Relaxed point defects in SrSbBiO6 (P312)

Each is one defect in a periodic cell, named by the atoms that it adds and removes. Nearby atoms may have rearranged, and its site needn't be the most stable one. Unless it was free, the lattice is the bulk crystal's, which may come from another functional.

One interstitial Bi atom (Bi9O48Sb8Sr8, charge +4, atomic moments summing to 0.9 μB), relaxed in r2SCAN:
73
Lattice="0 0 -10.7507 -5.4344 -9.4126 0 -10.8687 0 0" pbc="T T T"
Sr -5.437 -9.411 -10.732
Bi -10.868 -6.278 -10.732
Sr -7.709 -4.451 -10.732
Sr -3.157 -4.451 -10.732
Sr -5.432 -0.515 -10.731
O -8.876 -9.378 -9.169
O -6.347 -7.552 -9.228
O -14.551 -6.446 -9.17
O -5.858 -4.755 -9.213
O -9.174 -3.004 -9.167
O -3.825 -2.69 -9.218
O -6.627 -1.961 -9.212
O -1.152 -1.717 -9.228
O -8.812 -0.143 -9.225
O -11.663 -7.637 -9.132
O -9.297 -6.281 -9.131
O -11.653 -4.911 -9.133
Bi -13.607 -7.936 -8.051
Bi -10.939 -3.079 -8.051
Sb -2.762 -1.503 -8.05
Bi -8.065 -7.814 -8.048
Sb -5.354 -6.269 -8.049
Sb -8.188 -1.642 -8.046
Bi -5.434 -3.136 -7.903
Sb -10.871 -6.276 -7.731
O -7.05 -6.335 -6.981
O -1.859 -2.941 -6.985
O -7.399 -0.14 -6.98
O -4.486 -7.654 -6.927
O -4.704 -4.802 -6.855
O -7.241 -2.937 -6.853
O -9.822 -1.708 -6.924
O -4.357 -1.672 -6.856
O -1.996 -0.059 -6.928
O -9.779 -7.564 -6.797
O -12.531 -6.58 -6.798
O -10.302 -4.687 -6.798
Sr -8.15 -4.706 -5.357
Sr -2.718 -4.707 -5.357
Sr -10.867 0 -5.357
Sr -5.435 -0.002 -5.356
O -11.961 -7.562 -3.916
O -9.206 -6.575 -3.915
O -6.165 -4.803 -3.856
O -11.436 -4.685 -3.916
O -3.626 -2.938 -3.859
O -6.51 -1.674 -3.857
O -6.384 -7.653 -3.788
O -1.046 -1.7 -3.786
O -8.867 -0.057 -3.787
O -3.818 -6.336 -3.732
O -9.01 -2.937 -3.734
O -3.469 -0.14 -3.736
Sb -10.868 -6.275 -2.984
Bi -5.433 -3.139 -2.81
Bi -8.132 -7.934 -2.664
Bi -13.672 -7.815 -2.663
Sb -5.514 -6.271 -2.664
Bi -10.798 -3.076 -2.664
Sb -2.68 -1.641 -2.666
Sb -8.105 -1.502 -2.664
O -10.078 -7.637 -1.585
O -12.443 -6.28 -1.584
O -10.087 -4.911 -1.582
O -12.855 -9.379 -1.544
O -4.525 -7.56 -1.487
O -7.185 -6.448 -1.543
O -5.013 -4.758 -1.497
O -12.561 -3.001 -1.546
O -7.046 -2.695 -1.498
O -4.242 -1.964 -1.5
O -9.714 -1.717 -1.485
O -2.066 -0.14 -1.485

Sb in place of one O atom (Bi8O47Sb9Sr8, charge +1), loosely relaxed in r2SCAN:
72
Lattice="0 0 -10.7507 -5.4344 -9.4126 0 -10.8687 0 0" pbc="T T T"
Sr -8.993 -4.399 -10.747
Sb -5.862 -5.751 -10.522
O -3.391 -2.979 -9.383
O -11.891 -7.224 -9.27
O -3.351 -0.079 -9.318
O -11.209 -4.568 -9.177
O -6.489 -1.317 -9.165
O -14.29 -9.239 -9.086
O -6.373 -7.422 -9.134
O -9.171 -6.359 -9.124
O -4.195 -6.157 -9.104
O -9.017 -2.658 -9.082
O -11.757 -1.649 -9.129
Bi -5.452 -3.091 -8.38
Sb -2.639 -1.635 -8.206
Bi -8.301 -7.922 -8.037
Bi -13.476 -7.696 -7.988
Sb -10.807 -6.093 -7.963
Sb -8.026 -1.351 -7.956
Bi -10.711 -2.97 -7.843
Sb -5.477 -6.429 -7.56
O -4.271 -1.851 -7.121
O -10.093 -7.651 -6.97
O -12.59 -6.095 -6.991
O -2.021 -0.102 -7.012
O -1.693 -2.863 -6.896
O -7.075 -2.654 -6.874
O -12.783 -9.251 -6.836
O -10.021 -4.695 -6.801
O -9.664 -1.51 -6.791
O -15.207 -7.695 -6.733
O -7.22 -6.593 -6.749
O -5.079 -4.797 -6.713
Sr -2.99 -4.441 -5.317
Sr -5.408 -0.528 -5.288
Sr -0.102 -0.055 -5.282
Sr -7.766 -4.464 -5.24
O -8.739 -9.296 -4.011
O -1.226 -1.746 -3.967
O -11.654 -7.874 -3.866
O -6.393 -7.554 -3.877
O -14.466 -6.584 -3.88
O -11.756 -4.928 -3.944
O -9.302 -3.063 -3.873
O -3.88 -2.61 -3.918
O -8.873 -0.331 -3.864
O -9.164 -6.212 -3.755
O -5.818 -4.881 -3.655
O -6.675 -2.07 -3.715
Bi -11.129 -3.208 -2.866
Bi -13.483 -8.145 -2.8
Sb -5.206 -6.451 -2.773
Sb -10.932 -6.349 -2.809
Sb -2.838 -1.411 -2.784
Bi -8.147 -7.771 -2.74
Sb -8.299 -1.839 -2.635
Bi -5.403 -3.095 -2.288
O -15.332 -7.976 -1.758
O -7.302 -9.406 -1.724
O -2.007 -2.897 -1.705
O -4.39 -1.145 -1.664
O -12.482 -6.747 -1.595
O -10.701 -4.809 -1.556
O -10.003 -1.956 -1.566
O -9.815 -7.431 -1.521
O -7.568 -0.331 -1.521
O -6.799 -6.557 -1.377
O -7.549 -3.178 -1.441
O -4.467 -5.434 -1.103
Sr -10.956 -9.163 -0.06
Sr -10.795 -0.179 -0.083
Sr -13.103 -4.745 -0.036

Sb in place of one O atom (Bi8O47Sb9Sr8, charge +2, atomic moments summing to 0.9 μB), loosely relaxed in r2SCAN:
72
Lattice="0 0 -10.7507 -5.4344 -9.4126 0 -10.8687 0 0" pbc="T T T"
Sb -5.875 -5.742 -10.508
O -3.399 -2.98 -9.355
O -11.864 -7.236 -9.313
O -3.366 -0.076 -9.311
O -11.19 -4.558 -9.219
O -6.487 -1.384 -9.19
O -14.269 -9.265 -9.13
O -6.364 -7.421 -9.126
O -9.145 -6.339 -9.138
O -4.206 -6.145 -9.15
O -9.029 -2.649 -9.11
O -11.785 -1.634 -9.139
Bi -5.434 -3.115 -8.342
Sb -2.657 -1.62 -8.19
Bi -8.294 -7.911 -8.05
Bi -13.467 -7.704 -8.042
Sb -10.804 -6.09 -8.007
Sb -8.019 -1.367 -7.979
Bi -10.721 -2.958 -7.879
Sb -5.463 -6.44 -7.546
O -4.274 -1.851 -7.088
O -10.084 -7.631 -6.985
O -12.58 -6.095 -7.039
O -2.043 -0.086 -6.995
O -12.766 -9.254 -6.89
O -1.678 -2.833 -6.889
O -7.086 -2.67 -6.879
O -15.194 -7.718 -6.751
O -10.047 -4.686 -6.827
O -9.656 -1.519 -6.81
O -7.214 -6.585 -6.75
O -5.031 -4.82 -6.697
Sr -2.888 -4.485 -5.372
Sr -5.409 -0.398 -5.375
Sr -7.878 -4.488 -5.325
Sr -0.108 -0.084 -5.313
O -8.814 -9.388 -3.896
O -11.715 -7.845 -3.868
O -14.526 -6.537 -3.855
O -11.713 -4.92 -3.938
O -9.252 -3.041 -3.852
O -3.804 -2.73 -3.853
O -1.204 -1.753 -3.913
O -6.397 -7.591 -3.85
O -9.172 -6.266 -3.753
O -6.673 -1.961 -3.777
O -8.947 -0.271 -3.801
O -5.931 -4.868 -3.679
Bi -13.523 -8.082 -2.767
Sb -10.933 -6.364 -2.798
Sb -5.267 -6.421 -2.758
Bi -11.072 -3.225 -2.843
Bi -8.157 -7.805 -2.713
Sb -2.797 -1.477 -2.707
Sb -8.275 -1.778 -2.647
Bi -5.447 -3.113 -2.465
O -15.331 -7.832 -1.634
O -12.499 -6.702 -1.591
O -1.912 -2.903 -1.64
O -1.94 -0.023 -1.631
O -9.857 -7.513 -1.536
O -10.653 -4.834 -1.549
O -7.407 -3.128 -1.464
O -9.91 -2.006 -1.515
O -4.382 -1.434 -1.532
O -7.558 -0.288 -1.527
O -6.844 -6.534 -1.392
O -4.601 -5.188 -1.198
Sr -10.767 -0.199 -0.066
Sr -10.954 -9.223 -0.029
Sr -13.117 -4.736 -0.019
Sr -8.947 -4.375 -0.009
